Relaxed point defects in Sr3Bi2Se6 (Cmcm)

Each is one defect in a periodic cell, named by the atoms that it adds and removes. Nearby atoms may have rearranged, and its site needn't be the most stable one. Unless it was free, the lattice is the bulk crystal's, which may come from another functional.

One Se vacancy (Bi20Se59Sr30), relaxed in HSE06+D3(BJ):
109
Lattice="-10.489 -7.0314 0 10.489 -7.0314 0 0 0 21.1666" pbc="T T T"
Se -8.398 -7.036 0.006
Se -4.203 -7.025 0.023
Se 4.202 -7.025 0.023
Se 8.396 -7.036 0.006
Sr -6.305 -8.998 0.875
Sr -2.081 -8.981 0.856
Sr 2.08 -8.981 0.856
Sr 6.304 -8.998 0.875
Sr -0.001 -1.992 0.858
Se -4.195 -10.868 2.087
Se -0.001 -10.885 2.073
Se 4.194 -10.868 2.087
Se -2.088 -3.802 2.219
Se 2.086 -3.802 2.219
Bi -8.382 -5.823 2.865
Bi -4.172 -5.76 2.865
Bi 4.171 -5.76 2.865
Bi 8.381 -5.823 2.865
Se -2.068 -7.672 3.535
Se 2.067 -7.672 3.535
Se -6.281 -7.648 3.509
Se 6.28 -7.648 3.509
Bi -0.001 -5.789 3.482
Se -0.001 -0.679 3.503
Se -2.144 -11.536 5.286
Se 2.143 -11.536 5.286
Sr -0.001 -9.414 5.286
Sr -4.207 -9.31 5.286
Sr 4.205 -9.31 5.286
Se -4.133 -4.448 5.286
Se 4.131 -4.448 5.286
Sr -2.151 -2.186 5.286
Sr 2.15 -2.186 5.286
Se -2.068 -7.672 7.037
Se 2.067 -7.672 7.037
Se -6.281 -7.648 7.063
Se 6.28 -7.648 7.063
Bi -0.001 -5.789 7.09
Se -0.001 -0.679 7.069
Bi -8.382 -5.823 7.707
Bi -4.172 -5.76 7.707
Bi 4.171 -5.76 7.707
Bi 8.381 -5.823 7.707
Se -2.088 -3.802 8.353
Se 2.086 -3.802 8.353
Se -4.195 -10.868 8.485
Se -0.001 -10.885 8.5
Se 4.194 -10.868 8.485
Sr -6.305 -8.998 9.697
Sr -2.081 -8.981 9.717
Sr 2.08 -8.981 9.717
Sr 6.304 -8.998 9.697
Sr -0.001 -1.992 9.714
Se -4.203 -7.025 10.549
Se 4.202 -7.025 10.549
Se -0.001 -7.053 10.594
Se -8.398 -7.036 10.567
Se 8.396 -7.036 10.567
Sr -2.08 -5.066 11.348
Sr 2.079 -5.066 11.348
Sr -0.001 -12.092 11.428
Sr -6.295 -5.058 11.425
Sr 6.294 -5.058 11.425
Se -2.103 -10.208 12.616
Se 2.101 -10.208 12.616
Se -4.183 -3.185 12.602
Se -0.001 -3.198 12.619
Se 4.181 -3.185 12.602
Bi -0.001 -8.231 13.395
Bi -8.393 -8.264 13.46
Bi 8.392 -8.264 13.46
Bi -4.197 -8.242 13.451
Bi 4.195 -8.242 13.451
Se -2.113 -6.361 14.035
Se 2.112 -6.361 14.035
Se -0.001 -13.424 14.077
Se -6.302 -6.387 14.076
Se 6.301 -6.387 14.076
Sr -2.074 -11.745 15.869
Sr 2.072 -11.745 15.869
Se -4.214 -9.575 15.869
Se 4.213 -9.575 15.869
Se -0.001 -9.528 15.869
Sr -4.196 -4.769 15.869
Sr -0.001 -4.808 15.869
Sr 4.194 -4.769 15.869
Se -2.084 -2.577 15.869
Se 2.082 -2.577 15.869
Se -0.001 -13.424 17.662
Se -6.302 -6.387 17.663
Se -2.113 -6.361 17.704
Se 2.112 -6.361 17.704
Se 6.301 -6.387 17.663
Bi -8.393 -8.264 18.278
Bi 8.392 -8.264 18.278
Bi -4.197 -8.242 18.288
Bi -0.001 -8.231 18.344
Bi 4.195 -8.242 18.288
Se -2.103 -10.208 19.123
Se 2.101 -10.208 19.123
Se -4.183 -3.185 19.137
Se -0.001 -3.198 19.12
Se 4.181 -3.185 19.137
Sr -0.001 -12.092 20.311
Sr -6.295 -5.058 20.314
Sr 6.294 -5.058 20.314
Sr -2.08 -5.066 20.39
Sr 2.079 -5.066 20.39
Se -0.001 -7.053 21.145
